Relaxed structures from a DFT study of F on O's site next to Zn on Sn's site in SnO2 (P42/mnm)

They can include metastable forms, forms that only their symmetry keeps from distorting, and reference structures, such as a clean host or a free molecule. Many lattices were held, and may come from another functional. Learned potentials proposed many of the starting structures, and made any amorphous part.

A supercell with the defect (1 F, 79 O, 39 Sn and 1 Zn atoms, charge -1), relaxed in r2SCAN:
120
Lattice="9.5191 -4.7596 -6.4013 -4.7596 -9.5191 6.4013 -9.5191 4.7596 -6.4013" pbc="T T T"
O 0.917 -0.921 -11.188
O 1.463 -3.33 -9.596
O -1.462 -1.463 -9.59
Sn 0 -0.003 -9.646
O -3.345 1.483 -9.585
O -3.834 -5.668 -8.01
O -0.924 -3.841 -8.002
O 3.82 -3.827 -7.993
Sn -2.381 -2.392 -8.009
Sn 2.368 -2.376 -8.004
O -3.83 -0.936 -7.995
O 0.921 -0.926 -8.007
O -5.663 0.875 -8.003
O -3.302 -8.074 -6.415
O -1.446 -6.207 -6.394
O 3.305 -6.207 -6.399
Sn -4.761 -4.766 -6.4
Sn -0.004 -4.764 -6.398
Sn 4.763 -4.746 -6.402
O -3.305 -3.306 -6.396
O 1.442 -3.296 -6.394
O 6.199 -3.284 -6.402
O -6.213 -1.455 -6.4
O -1.459 -1.46 -6.399
Sn -4.747 -0.011 -6.387
Sn 0 -0.003 -6.422
O -8.067 1.458 -6.431
O -3.318 1.466 -6.405
Zn -4.877 -9.402 -6.311
O -0.921 -8.601 -4.795
O 3.827 -8.598 -4.804
Sn -2.419 -7.178 -4.825
Sn -7.127 -7.145 -4.79
Sn 2.38 -7.138 -4.802
Sn 7.183 -7.109 -4.829
O -3.835 -5.671 -4.793
O 0.937 -5.674 -4.796
O 5.684 -5.682 -4.81
O -5.676 -3.82 -4.801
O -0.915 -3.825 -4.796
O 3.822 -3.833 -4.794
Sn -7.139 -2.378 -4.802
Sn -2.377 -2.382 -4.793
Sn 2.361 -2.369 -4.794
O -8.598 -0.931 -4.809
O -3.834 -0.92 -4.787
O 0.901 -0.903 -4.779
O -5.708 0.943 -4.817
Sn -7.193 2.426 -4.804
O -5.724 -8.551 -4.719
O -1.438 -10.99 -3.193
Sn 0 -9.526 -3.196
Sn 4.766 -9.509 -3.207
O -3.297 -8.063 -3.186
O 1.455 -8.065 -3.201
O 6.219 -8.057 -3.226
O -6.244 -6.163 -3.184
O -1.458 -6.229 -3.22
O 3.31 -6.219 -3.202
Sn -9.51 -4.763 -3.199
Sn -0.014 -4.772 -3.2
Sn 4.782 -4.778 -3.211
Sn -4.754 -4.748 -3.196
O -8.06 -3.302 -3.2
O -3.295 -3.289 -3.184
O 1.453 -3.307 -3.185
O -10.983 -1.47 -3.187
O -1.433 -1.454 -3.201
O -6.222 -1.444 -3.204
Sn -9.522 -0.012 -3.199
Sn -4.783 0.029 -3.204
O -3.317 1.47 -3.214
F 0.967 -0.97 -1.71
Sn 2.41 -11.924 -1.6
O 0.938 -10.453 -1.603
O -5.684 -8.594 -1.606
O -0.916 -8.597 -1.593
O 3.842 -8.586 -1.602
Sn -7.133 -7.139 -1.604
Sn -2.377 -7.14 -1.607
Sn 2.382 -7.143 -1.601
O -8.601 -5.684 -1.591
O -3.837 -5.687 -1.6
O 0.928 -5.688 -1.6
O -10.438 -3.83 -1.614
O -5.678 -3.82 -1.598
O -0.934 -3.848 -1.609
Sn 2.447 -2.455 -1.601
Sn -11.928 -2.398 -1.575
Sn -7.134 -2.374 -1.599
Sn -2.366 -2.345 -1.575
O -8.59 -0.925 -1.597
O -3.853 -0.908 -1.614
O -1.467 -10.97 0.008
O 3.292 -10.955 -0.001
Sn 0.011 -9.535 -0.002
O -3.299 -8.067 0
O 1.459 -8.069 0
O -10.986 -6.217 -0.031
O -6.224 -6.195 -0.006
O -1.453 -6.22 -0.001
Sn -4.753 -4.756 -0.001
Sn -0.008 -4.754 -0.005
Sn -9.538 -4.747 -0.006
O -8.068 -3.299 -0.001
O -3.312 -3.313 0.004
O -1.44 -1.461 -0.015
O -5.713 -8.567 1.548
O 0.925 -10.449 1.605
O -0.92 -8.604 1.6
Sn -7.159 -7.112 1.59
Sn -2.376 -7.147 1.604
O -8.608 -5.674 1.589
O -3.84 -5.7 1.6
O -0.921 -3.852 1.604
O -1.459 -10.981 3.215
Sn -4.843 -9.435 3.173
O -3.303 -8.089 3.199
O -6.218 -6.201 3.189
O -5.677 -8.602 4.778
